Relaxed surfaces of AcSBr (P21/c)

Miller indices refer to the conventional cell with roughly a = 7.5 Å, b = 7.3 Å, c = 7.4 Å, beta = 100.0°. A slab's termination, or an adsorbate's site, needn't be the most stable one. Unless it was free, the lattice is the bulk crystal's, which may come from another functional.

A (100) slab (8 Ac, 8 Br and 8 S atoms), relaxed in r2SCAN+rVV10:
24
Lattice="7.1735 0 0 0 7.3824 0 0 0 29.0051" pbc="T T F"
Br 2.257 4.687 7.775
Br 5.843 6.386 7.775
Ac 4.775 4.033 9.525
Ac 1.189 7.041 9.525
S 3.048 1.784 10.464
S 6.635 1.907 10.464
S 6.644 5.485 11.289
S 3.057 5.589 11.289
Ac 4.901 0.284 12.224
Ac 1.314 3.408 12.224
Br 0.637 0.742 13.815
Br 4.224 2.95 13.815
Br 0.844 4.433 15.191
Br 4.431 6.641 15.191
Ac 3.754 3.975 16.781
Ac 0.167 7.099 16.781
S 2.011 1.794 17.716
S 5.598 1.897 17.716
S 5.607 5.476 18.541
S 2.02 5.598 18.541
Ac 3.88 0.341 19.48
Ac 0.293 3.35 19.48
Br 6.398 0.996 21.23
Br 2.811 2.695 21.23

A (11-1) slab (12 Ac, 12 Br and 12 S atoms), relaxed in r2SCAN+rVV10:
36
Lattice="9.5242 0 0 -4.6102 9.2036 0 0 0 28.3121" pbc="T T F"
Br 1.894 1.428 7.981
S 7.19 0.074 8.508
S 4.572 4.451 8.67
Br -0.499 7.408 8.724
Ac 4.761 1.556 9.235
Ac 2.59 6.514 9.408
Ac -2.569 5.451 10.058
Ac -0.243 1.176 10.217
Br 0.558 4.28 10.47
S 5 7.505 10.666
S 6.801 2.679 10.984
Br 2.978 0.788 11.668
Br 1.764 7.559 12.289
S -2.22 5.929 12.913
S -0.383 1.089 13.208
Br 4.03 4.295 13.205
Ac 4.823 7.395 13.612
Ac 7.131 3.133 13.866
Ac 2.09 2.147 14.446
Ac -0.213 7.088 14.7
Br 5.191 0.984 15.107
S 0.079 4.19 15.104
S -2.694 8.554 15.399
Br 2.846 6.924 16.023
Br 6.242 4.491 16.645
S 2.419 2.6 17.328
S -0.39 6.977 17.646
Br 8.662 1 17.842
Ac -0.061 4.103 18.095
Ac -2.345 9.032 18.255
Ac 2.021 7.969 18.904
Ac 4.46 3.724 19.078
S 4.648 0.829 19.643
Br 5.109 7.074 19.588
S 2.031 5.206 19.804
Br 7.326 3.851 20.331
